Relaxed structures from a DFT study of the etch step *ReF3 + *F → ReF4(g) (the Re is an adatom, and takes F from the terrace) on Re(0001) with 8.6 F per nm² on its terrace

They can include metastable forms and reference structures, such as a clean host or a free molecule. Learned potentials proposed many of the starting structures, and made any amorphous part.

A slab (F12Re65), relaxed in r2SCAN+rVV10 with the first 32 atoms held:
77
Lattice="11.006 0 0 -5.503 9.5315 0 0 0 22.5" pbc="T T F"
Re 0 1.589 6
Re 2.752 1.589 6
Re 5.503 1.589 6
Re 8.255 1.589 6
Re -1.376 3.971 6
Re 1.376 3.971 6
Re 4.127 3.971 6
Re 6.879 3.971 6
Re -2.752 6.354 6
Re 0 6.354 6
Re 2.752 6.354 6
Re 5.503 6.354 6
Re -4.127 8.737 6
Re -1.376 8.737 6
Re 1.376 8.737 6
Re 4.127 8.737 6
Re 1.376 0.794 8.226
Re 4.127 0.794 8.226
Re 6.879 0.794 8.226
Re 9.63 0.794 8.226
Re 0 3.177 8.226
Re 2.752 3.177 8.226
Re 5.503 3.177 8.226
Re 8.255 3.177 8.226
Re -1.376 5.56 8.226
Re 1.376 5.56 8.226
Re 4.127 5.56 8.226
Re 6.879 5.56 8.226
Re -2.752 7.943 8.226
Re 0 7.943 8.226
Re 2.752 7.943 8.226
Re 5.503 7.943 8.226
Re -0.006 6.38 10.413
Re 5.535 6.373 10.443
Re -0.009 1.578 10.518
Re 2.746 1.604 10.53
Re 5.503 1.579 10.524
Re 4.123 3.943 10.518
Re -1.385 3.962 10.485
Re 1.395 3.959 10.494
Re 6.884 3.955 10.542
Re -2.754 6.366 10.493
Re 2.752 6.357 10.518
Re -1.365 8.725 10.544
Re 1.364 8.744 10.518
Re 4.135 8.741 10.515
Re 8.246 1.587 10.57
Re -4.146 8.732 10.562
Re -0.008 3.215 12.545
Re -1.383 5.552 12.541
Re 1.471 0.779 12.639
Re 4.061 0.786 12.584
Re 5.531 3.283 12.646
Re 6.816 5.505 12.647
Re 1.211 5.563 12.622
Re 4.218 5.597 12.581
Re 2.74 7.887 12.576
Re -2.756 8.067 12.637
Re 6.983 0.73 12.679
Re 9.531 0.715 12.681
Re 2.751 3.24 12.667
Re 8.324 3.22 12.737
Re 0.02 7.924 12.743
Re 5.458 7.918 12.748
F 0.023 1.598 14.021
F 5.48 1.581 14.01
F -2.74 6.387 14.022
F -2.88 9.447 14.316
F 8.257 0.603 14.374
F 5.965 4.475 14.374
Re 2.693 5.502 14.505
F 8.325 3.197 14.629
F 5.643 8.133 14.628
F -0.171 8.199 14.617
F 2.722 7.455 14.745
F 2.756 3.54 14.822
F 2.579 5.582 16.374

A slab (F12Re65), relaxed in r2SCAN+rVV10 with the first 32 atoms held:
77
Lattice="11.006 0 0 -5.503 9.5315 0 0 0 22.5" pbc="T T F"
Re 0 1.589 6
Re 2.752 1.589 6
Re 5.503 1.589 6
Re 8.255 1.589 6
Re -1.376 3.971 6
Re 1.376 3.971 6
Re 4.127 3.971 6
Re 6.879 3.971 6
Re -2.752 6.354 6
Re 0 6.354 6
Re 2.752 6.354 6
Re 5.503 6.354 6
Re -4.127 8.737 6
Re -1.376 8.737 6
Re 1.376 8.737 6
Re 4.127 8.737 6
Re 1.376 0.794 8.226
Re 4.127 0.794 8.226
Re 6.879 0.794 8.226
Re 9.63 0.794 8.226
Re 0 3.177 8.226
Re 2.752 3.177 8.226
Re 5.503 3.177 8.226
Re 8.255 3.177 8.226
Re -1.376 5.56 8.226
Re 1.376 5.56 8.226
Re 4.127 5.56 8.226
Re 6.879 5.56 8.226
Re -2.752 7.943 8.226
Re 0 7.943 8.226
Re 2.752 7.943 8.226
Re 5.503 7.943 8.226
Re -0.006 6.379 10.414
Re 5.535 6.373 10.443
Re -0.009 1.578 10.518
Re 2.746 1.603 10.529
Re 5.503 1.578 10.525
Re 4.122 3.944 10.518
Re -1.386 3.962 10.484
Re 1.395 3.958 10.494
Re 6.884 3.955 10.541
Re -2.754 6.366 10.493
Re 2.751 6.357 10.517
Re -1.365 8.725 10.543
Re 1.364 8.743 10.517
Re 4.135 8.741 10.515
Re 8.245 1.587 10.57
Re -4.146 8.732 10.562
Re -0.008 3.216 12.546
Re -1.383 5.551 12.542
Re 1.471 0.778 12.64
Re 4.062 0.786 12.582
Re 5.532 3.283 12.648
Re 6.817 5.505 12.646
Re 1.211 5.563 12.621
Re 4.218 5.597 12.581
Re 2.74 7.886 12.576
Re -2.756 8.066 12.635
Re 6.985 0.729 12.682
Re 9.531 0.715 12.68
Re 2.751 3.239 12.668
Re 8.324 3.219 12.733
Re 0.02 7.925 12.744
Re 5.458 7.917 12.751
F 0.022 1.599 14.02
F 5.482 1.582 14.01
F -2.738 6.385 14.021
F -2.882 9.45 14.316
F 8.257 0.601 14.375
F 5.963 4.471 14.374
Re 2.695 5.501 14.505
F 8.325 3.197 14.626
F 5.647 8.132 14.63
F -0.176 8.199 14.617
F 2.722 7.454 14.746
F 2.755 3.539 14.822
F 2.586 5.582 16.374

A slab (F12Re65), relaxed in r2SCAN+rVV10 with the first 32 atoms held:
77
Lattice="11.006 0 0 -5.503 9.5315 0 0 0 22.5" pbc="T T F"
Re 0 1.589 6
Re 2.752 1.589 6
Re 5.503 1.589 6
Re 8.255 1.589 6
Re -1.376 3.971 6
Re 1.376 3.971 6
Re 4.127 3.971 6
Re 6.879 3.971 6
Re -2.752 6.354 6
Re 0 6.354 6
Re 2.752 6.354 6
Re 5.503 6.354 6
Re -4.127 8.737 6
Re -1.376 8.737 6
Re 1.376 8.737 6
Re 4.127 8.737 6
Re 1.376 0.794 8.226
Re 4.127 0.794 8.226
Re 6.879 0.794 8.226
Re 9.63 0.794 8.226
Re 0 3.177 8.226
Re 2.752 3.177 8.226
Re 5.503 3.177 8.226
Re 8.255 3.177 8.226
Re -1.376 5.56 8.226
Re 1.376 5.56 8.226
Re 4.127 5.56 8.226
Re 6.879 5.56 8.226
Re -2.752 7.943 8.226
Re 0 7.943 8.226
Re 2.752 7.943 8.226
Re 5.503 7.943 8.226
Re 1.337 3.992 10.442
Re 2.773 1.562 10.479
Re 5.497 1.582 10.478
Re 8.271 1.566 10.489
Re -1.348 3.954 10.502
Re 4.106 3.962 10.509
Re 6.89 4.004 10.451
Re -2.763 6.349 10.492
Re -0.018 6.4 10.486
Re 2.768 6.372 10.49
Re -4.138 8.735 10.514
Re -1.359 8.742 10.527
Re 4.139 8.741 10.537
Re 0.047 1.587 10.586
Re 5.493 6.331 10.571
Re 1.373 8.766 10.591
Re 8.167 3.23 12.513
Re -1.325 5.518 12.51
Re 1.391 5.549 12.478
Re -2.645 7.936 12.543
Re 4.13 0.839 12.606
Re 9.656 0.936 12.608
Re 2.458 3.102 12.62
Re 5.555 3.176 12.594
Re 4.074 5.448 12.622
Re 5.604 7.803 12.621
Re 2.655 7.887 12.614
Re 6.883 0.875 12.75
Re 1.423 0.675 12.769
Re 6.969 5.602 12.848
Re 0.035 7.862 12.839
Re -0.141 3.228 12.971
F 4.131 8.73 13.948
F -1.399 7.903 14.345
F -0.984 2.078 14.428
F 7.666 4.355 14.363
F -0.463 4.641 14.415
F 6.348 6.811 14.408
F 1.379 7.515 14.374
Re 4.011 3.136 14.477
F 1.218 0.52 14.643
F 6.987 0.68 14.631
F 4.016 5.117 14.742
F 4.084 1.184 14.761
F 3.938 3.197 16.346

A slab (F12Re65, net moment 0.5 μB), relaxed in r2SCAN+rVV10 with the first 32 atoms held:
77
Lattice="11.006 0 0 -5.503 9.5315 0 0 0 22.5" pbc="T T F"
Re 0 1.589 6
Re 2.752 1.589 6
Re 5.503 1.589 6
Re 8.255 1.589 6
Re -1.376 3.971 6
Re 1.376 3.971 6
Re 4.127 3.971 6
Re 6.879 3.971 6
Re -2.752 6.354 6
Re 0 6.354 6
Re 2.752 6.354 6
Re 5.503 6.354 6
Re -4.127 8.737 6
Re -1.376 8.737 6
Re 1.376 8.737 6
Re 4.127 8.737 6
Re 1.376 0.794 8.226
Re 4.127 0.794 8.226
Re 6.879 0.794 8.226
Re 9.63 0.794 8.226
Re 0 3.177 8.226
Re 2.752 3.177 8.226
Re 5.503 3.177 8.226
Re 8.255 3.177 8.226
Re -1.376 5.56 8.226
Re 1.376 5.56 8.226
Re 4.127 5.56 8.226
Re 6.879 5.56 8.226
Re -2.752 7.943 8.226
Re 0 7.943 8.226
Re 2.752 7.943 8.226
Re 5.503 7.943 8.226
Re -0.006 6.379 10.412
Re 5.535 6.372 10.443
Re -0.009 1.577 10.52
Re 2.747 1.603 10.529
Re 5.504 1.579 10.525
Re 4.122 3.943 10.518
Re -1.384 3.962 10.485
Re 1.394 3.957 10.495
Re 6.883 3.954 10.542
Re -2.754 6.365 10.492
Re 2.751 6.358 10.516
Re -1.365 8.725 10.544
Re 1.364 8.743 10.518
Re 4.135 8.741 10.516
Re 8.245 1.586 10.571
Re -4.147 8.731 10.561
Re -0.006 3.216 12.55
Re -1.383 5.551 12.54
Re 1.469 0.776 12.636
Re 4.059 0.784 12.586
Re 5.529 3.283 12.649
Re 6.815 5.505 12.648
Re 1.213 5.561 12.612
Re 4.215 5.593 12.574
Re 2.74 7.888 12.579
Re -2.756 8.064 12.635
Re 6.983 0.729 12.681
Re 9.531 0.715 12.682
Re 2.75 3.236 12.669
Re 8.324 3.219 12.735
Re 0.021 7.922 12.746
Re 5.457 7.915 12.753
F 0.024 1.597 14.021
F 5.479 1.581 14.01
F -2.739 6.384 14.022
F -2.865 9.455 14.314
F 8.254 0.607 14.375
F 5.968 4.474 14.374
Re 2.694 5.512 14.513
F 8.327 3.201 14.627
F 5.649 8.135 14.631
F -0.175 8.198 14.618
F 2.719 7.468 14.747
F 2.752 3.543 14.818
F 2.598 5.581 16.382

A slab (F8Re64), relaxed in r2SCAN+rVV10 with the first 32 atoms held:
72
Lattice="11.006 0 0 -5.503 9.5315 0 0 0 22.5" pbc="T T F"
Re 0 1.589 6
Re 2.752 1.589 6
Re 5.503 1.589 6
Re 8.255 1.589 6
Re -1.376 3.971 6
Re 1.376 3.971 6
Re 4.127 3.971 6
Re 6.879 3.971 6
Re -2.752 6.354 6
Re 0 6.354 6
Re 2.752 6.354 6
Re 5.503 6.354 6
Re -4.127 8.737 6
Re -1.376 8.737 6
Re 1.376 8.737 6
Re 4.127 8.737 6
Re 1.376 0.794 8.226
Re 4.127 0.794 8.226
Re 6.879 0.794 8.226
Re 9.63 0.794 8.226
Re 0 3.177 8.226
Re 2.752 3.177 8.226
Re 5.503 3.177 8.226
Re 8.255 3.177 8.226
Re -1.376 5.56 8.226
Re 1.376 5.56 8.226
Re 4.127 5.56 8.226
Re 6.879 5.56 8.226
Re -2.752 7.943 8.226
Re 0 7.943 8.226
Re 2.752 7.943 8.226
Re 5.503 7.943 8.226
Re 0.002 1.588 10.534
Re 2.751 1.586 10.521
Re 5.501 1.588 10.534
Re 8.254 1.603 10.54
Re -1.38 3.961 10.513
Re 1.38 3.963 10.498
Re 4.123 3.963 10.498
Re 6.883 3.961 10.514
Re -2.752 6.346 10.513
Re -0.004 6.359 10.497
Re 2.751 6.361 10.465
Re 5.506 6.36 10.498
Re 1.351 8.742 10.523
Re 4.152 8.742 10.523
Re -4.149 8.721 10.558
Re -1.355 8.72 10.558
Re 2.751 7.942 12.544
Re 6.98 0.741 12.632
Re 9.53 0.74 12.632
Re 1.464 0.758 12.621
Re 4.041 0.758 12.617
Re 2.751 3.226 12.587
Re 0.002 3.259 12.606
Re 5.5 3.259 12.607
Re -1.314 5.527 12.583
Re 6.816 5.527 12.583
Re 1.383 5.577 12.554
Re 4.118 5.577 12.554
Re -2.752 8.043 12.612
Re 8.255 3.208 12.725
Re 0.038 7.889 12.823
Re 5.465 7.889 12.824
F 0.014 1.602 14.014
F 5.487 1.601 14.014
F -2.752 6.364 14.012
F 8.256 0.072 14.319
F -2.76 9.45 14.324
F 8.254 3.08 14.641
F -0.116 8.133 14.692
F 5.621 8.127 14.693

A slab (F8Re64), relaxed in r2SCAN+rVV10 with the first 32 atoms held:
72
Lattice="11.006 0 0 -5.503 9.5315 0 0 0 22.5" pbc="T T F"
Re 0 1.589 6
Re 2.752 1.589 6
Re 5.503 1.589 6
Re 8.255 1.589 6
Re -1.376 3.971 6
Re 1.376 3.971 6
Re 4.127 3.971 6
Re 6.879 3.971 6
Re -2.752 6.354 6
Re 0 6.354 6
Re 2.752 6.354 6
Re 5.503 6.354 6
Re -4.127 8.737 6
Re -1.376 8.737 6
Re 1.376 8.737 6
Re 4.127 8.737 6
Re 1.376 0.794 8.226
Re 4.127 0.794 8.226
Re 6.879 0.794 8.226
Re 9.63 0.794 8.226
Re 0 3.177 8.226
Re 2.752 3.177 8.226
Re 5.503 3.177 8.226
Re 8.255 3.177 8.226
Re -1.376 5.56 8.226
Re 1.376 5.56 8.226
Re 4.127 5.56 8.226
Re 6.879 5.56 8.226
Re -2.752 7.943 8.226
Re 0 7.943 8.226
Re 2.752 7.943 8.226
Re 5.503 7.943 8.226
Re 0.014 1.586 10.505
Re 8.24 1.586 10.507
Re -1.376 3.984 10.512
Re 1.375 3.971 10.532
Re 4.127 3.975 10.525
Re 6.88 3.971 10.533
Re -2.739 6.346 10.523
Re -0.013 6.346 10.524
Re 2.757 6.349 10.504
Re 5.498 6.35 10.504
Re -4.124 8.748 10.515
Re -1.376 8.734 10.52
Re 1.372 8.748 10.515
Re 4.127 8.738 10.524
Re 2.732 1.574 10.552
Re 5.522 1.574 10.551
Re 4.127 0.892 12.613
Re 9.63 0.865 12.576
Re -0.069 3.132 12.585
Re 2.834 3.15 12.624
Re 5.419 3.149 12.623
Re 8.324 3.133 12.587
Re 1.388 5.641 12.602
Re 4.127 5.579 12.596
Re 6.867 5.641 12.602
Re -2.821 7.907 12.587
Re 0.068 7.907 12.587
Re 2.693 7.911 12.592
Re 5.56 7.912 12.593
Re -1.376 5.559 12.747
Re 1.348 0.78 12.772
Re 6.905 0.779 12.773
F 1.351 3.979 14.014
F 6.898 3.981 14.014
F -1.379 8.721 13.995
F 4.125 8.747 14.028
F 4.129 2.311 14.325
F 1.547 0.898 14.668
F 6.711 0.899 14.669
F -1.372 5.574 14.667

A slab (F8Re64), relaxed in r2SCAN+rVV10 with the first 32 atoms held:
72
Lattice="11.006 0 0 -5.503 9.5315 0 0 0 22.5" pbc="T T F"
Re 0 1.589 6
Re 2.752 1.589 6
Re 5.503 1.589 6
Re 8.255 1.589 6
Re -1.376 3.971 6
Re 1.376 3.971 6
Re 4.127 3.971 6
Re 6.879 3.971 6
Re -2.752 6.354 6
Re 0 6.354 6
Re 2.752 6.354 6
Re 5.503 6.354 6
Re -4.127 8.737 6
Re -1.376 8.737 6
Re 1.376 8.737 6
Re 4.127 8.737 6
Re 1.376 0.794 8.226
Re 4.127 0.794 8.226
Re 6.879 0.794 8.226
Re 9.63 0.794 8.226
Re 0 3.177 8.226
Re 2.752 3.177 8.226
Re 5.503 3.177 8.226
Re 8.255 3.177 8.226
Re -1.376 5.56 8.226
Re 1.376 5.56 8.226
Re 4.127 5.56 8.226
Re 6.879 5.56 8.226
Re -2.752 7.943 8.226
Re 0 7.943 8.226
Re 2.752 7.943 8.226
Re 5.503 7.943 8.226
Re 0 1.582 10.494
Re -1.386 3.981 10.509
Re 1.376 3.971 10.488
Re -2.719 6.343 10.546
Re 5.5 6.347 10.497
Re -0.011 6.356 10.513
Re 2.76 6.359 10.496
Re -4.125 8.739 10.504
Re -1.381 8.746 10.541
Re 1.376 8.744 10.519
Re 4.127 8.741 10.544
Re 2.751 1.59 10.57
Re 5.507 1.592 10.574
Re 8.255 1.58 10.552
Re 4.123 3.969 10.575
Re 6.873 3.967 10.552
Re 0.003 3.204 12.544
Re 1.326 0.787 12.589
Re 9.709 0.841 12.645
Re 8.308 3.205 12.593
Re 1.362 5.575 12.552
Re 4.113 5.587 12.599
Re 6.876 5.655 12.595
Re -2.841 7.893 12.605
Re 0.054 7.903 12.584
Re 2.69 7.892 12.604
Re 5.55 7.896 12.579
Re 6.851 0.744 12.652
Re 4.172 0.806 12.677
Re 2.661 3.228 12.663
Re 5.491 3.155 12.702
Re -1.332 5.524 12.853
F 2.673 1.548 14.118
F 8.311 1.562 14.111
F 6.899 4.093 14.082
F -1.433 8.653 14.064
F 4.174 8.691 14.06
F 4.062 4.042 14.163
F 5.535 1.547 14.276
F -1.563 5.692 14.736

A slab (F12Re65, net moment 1 μB), relaxed in r2SCAN+rVV10 with the first 32 atoms held:
77
Lattice="11.006 0 0 -5.503 9.5315 0 0 0 22.5" pbc="T T F"
Re 0 1.589 6
Re 2.752 1.589 6
Re 5.503 1.589 6
Re 8.255 1.589 6
Re -1.376 3.971 6
Re 1.376 3.971 6
Re 4.127 3.971 6
Re 6.879 3.971 6
Re -2.752 6.354 6
Re 0 6.354 6
Re 2.752 6.354 6
Re 5.503 6.354 6
Re -4.127 8.737 6
Re -1.376 8.737 6
Re 1.376 8.737 6
Re 4.127 8.737 6
Re 1.376 0.794 8.226
Re 4.127 0.794 8.226
Re 6.879 0.794 8.226
Re 9.63 0.794 8.226
Re 0 3.177 8.226
Re 2.752 3.177 8.226
Re 5.503 3.177 8.226
Re 8.255 3.177 8.226
Re -1.376 5.56 8.226
Re 1.376 5.56 8.226
Re 4.127 5.56 8.226
Re 6.879 5.56 8.226
Re -2.752 7.943 8.226
Re 0 7.943 8.226
Re 2.752 7.943 8.226
Re 5.503 7.943 8.226
Re 0.005 1.586 10.519
Re 2.747 1.581 10.495
Re -1.372 3.968 10.515
Re 4.131 3.976 10.515
Re 6.883 3.973 10.544
Re -2.759 6.362 10.5
Re -0.021 6.365 10.469
Re 2.773 6.351 10.514
Re 5.49 6.359 10.519
Re -1.387 8.73 10.514
Re 4.134 8.742 10.521
Re 5.522 1.586 10.558
Re 8.249 1.593 10.585
Re 1.369 3.973 10.557
Re -4.131 8.748 10.56
Re 1.371 8.753 10.564
Re 4.102 0.811 12.53
Re -1.352 5.563 12.545
Re 9.677 0.85 12.582
Re 2.807 3.104 12.596
Re 5.446 3.175 12.619
Re 4.101 5.546 12.639
Re 1.349 5.605 12.625
Re 6.87 5.59 12.551
Re 0.035 7.882 12.628
Re 2.714 7.902 12.582
Re 5.575 7.872 12.644
Re 1.371 0.824 12.749
Re -0.007 3.172 12.66
Re 8.346 3.196 12.654
Re -2.836 7.86 12.66
Re 6.877 0.796 12.801
F -1.408 8.681 14.033
F 4.155 8.7 14.017
F 6.887 4.039 14.058
F 5.457 1.649 14.214
F 8.338 1.644 14.215
F 1.362 8.677 14.226
F -4.128 7.533 14.352
F 1.383 0.665 14.644
F 2.927 2.976 14.727
Re 1.824 4.608 14.747
F 0.227 3.45 14.922
F 3.584 5.468 14.985
F 0.98 5.813 15.888

A slab (F12Re65, net moment 0.9 μB), relaxed in r2SCAN+rVV10 with the first 32 atoms held:
77
Lattice="11.006 0 0 -5.503 9.5315 0 0 0 22.5" pbc="T T F"
Re 0 1.589 6
Re 2.752 1.589 6
Re 5.503 1.589 6
Re 8.255 1.589 6
Re -1.376 3.971 6
Re 1.376 3.971 6
Re 4.127 3.971 6
Re 6.879 3.971 6
Re -2.752 6.354 6
Re 0 6.354 6
Re 2.752 6.354 6
Re 5.503 6.354 6
Re -4.127 8.737 6
Re -1.376 8.737 6
Re 1.376 8.737 6
Re 4.127 8.737 6
Re 1.376 0.794 8.226
Re 4.127 0.794 8.226
Re 6.879 0.794 8.226
Re 9.63 0.794 8.226
Re 0 3.177 8.226
Re 2.752 3.177 8.226
Re 5.503 3.177 8.226
Re 8.255 3.177 8.226
Re -1.376 5.56 8.226
Re 1.376 5.56 8.226
Re 4.127 5.56 8.226
Re 6.879 5.56 8.226
Re -2.752 7.943 8.226
Re 0 7.943 8.226
Re 2.752 7.943 8.226
Re 5.503 7.943 8.226
Re 4.126 3.982 10.443
Re -0.008 1.594 10.502
Re 2.746 1.582 10.473
Re 5.494 1.576 10.533
Re 8.249 1.562 10.513
Re -1.373 3.963 10.48
Re 6.872 3.982 10.484
Re -2.778 6.352 10.535
Re 0.011 6.355 10.508
Re 2.735 6.361 10.506
Re 5.533 6.363 10.536
Re -4.132 8.735 10.505
Re 1.373 8.736 10.517
Re -1.377 8.757 10.547
Re 1.379 3.965 10.569
Re 4.121 8.75 10.554
Re 1.4 0.818 12.53
Re 8.212 3.194 12.528
Re 4.148 5.52 12.511
Re -1.395 5.591 12.545
Re 6.887 0.907 12.639
Re -0.071 3.176 12.648
Re 5.533 3.156 12.591
Re 1.369 5.594 12.64
Re -2.661 7.89 12.631
Re -0.087 7.895 12.61
Re 2.85 7.878 12.648
Re 9.654 0.85 12.725
Re 2.805 3.144 12.682
Re 5.391 7.891 12.653
Re 4.101 0.833 12.795
Re 6.857 5.51 12.87
F -4.132 8.707 14.028
F 1.379 8.702 14.014
F 6.713 2.339 14.294
F -1.407 7.159 14.302
F 4.133 7.434 14.344
F 9.57 0.697 14.62
F 4.329 0.576 14.653
F 6.888 5.715 14.729
F -0.053 3.276 14.794
Re 1.872 3.739 14.824
F 1.356 5.67 14.771
F 1.992 2.108 15.704
F 3.317 4.39 15.784

A slab (F12Re65, net moment 0.6 μB), relaxed in r2SCAN+rVV10 with the first 32 atoms held:
77
Lattice="11.006 0 0 -5.503 9.5315 0 0 0 22.5" pbc="T T F"
Re 0 1.589 6
Re 2.752 1.589 6
Re 5.503 1.589 6
Re 8.255 1.589 6
Re -1.376 3.971 6
Re 1.376 3.971 6
Re 4.127 3.971 6
Re 6.879 3.971 6
Re -2.752 6.354 6
Re 0 6.354 6
Re 2.752 6.354 6
Re 5.503 6.354 6
Re -4.127 8.737 6
Re -1.376 8.737 6
Re 1.376 8.737 6
Re 4.127 8.737 6
Re 1.376 0.794 8.226
Re 4.127 0.794 8.226
Re 6.879 0.794 8.226
Re 9.63 0.794 8.226
Re 0 3.177 8.226
Re 2.752 3.177 8.226
Re 5.503 3.177 8.226
Re 8.255 3.177 8.226
Re -1.376 5.56 8.226
Re 1.376 5.56 8.226
Re 4.127 5.56 8.226
Re 6.879 5.56 8.226
Re -2.752 7.943 8.226
Re 0 7.943 8.226
Re 2.752 7.943 8.226
Re 5.503 7.943 8.226
Re 0.001 1.588 10.519
Re 2.751 1.588 10.519
Re 5.5 1.562 10.511
Re 8.257 1.561 10.51
Re -1.365 3.975 10.457
Re 4.116 3.975 10.457
Re 6.879 3.979 10.466
Re -2.78 6.36 10.525
Re 0.021 6.361 10.5
Re 2.731 6.361 10.5
Re 5.532 6.36 10.525
Re -4.127 8.745 10.511
Re 1.376 8.732 10.515
Re -1.373 8.753 10.549
Re 4.125 8.753 10.549
Re 1.376 3.973 10.568
Re 1.376 0.862 12.549
Re 5.55 3.172 12.521
Re 8.209 3.172 12.52
Re -1.395 5.566 12.501
Re 4.147 5.565 12.501
Re 6.879 0.897 12.643
Re 1.376 5.555 12.633
Re -2.652 7.893 12.633
Re -0.083 7.872 12.64
Re 2.834 7.872 12.64
Re 5.403 7.893 12.633
Re 4.125 0.814 12.735
Re 9.633 0.814 12.735
Re -0.098 3.144 12.765
Re 2.85 3.144 12.765
Re 6.879 5.514 12.841
F -4.127 8.73 14.006
F 1.376 8.689 14.032
F 6.876 2.354 14.274
F -1.385 7.316 14.325
F 4.137 7.318 14.326
F 4.229 0.636 14.629
F 9.529 0.636 14.629
Re 1.376 3.474 14.738
F 6.88 5.698 14.709
F 1.376 5.436 14.849
F -0.598 3.474 14.883
F 3.35 3.475 14.883
F 1.377 1.866 15.664
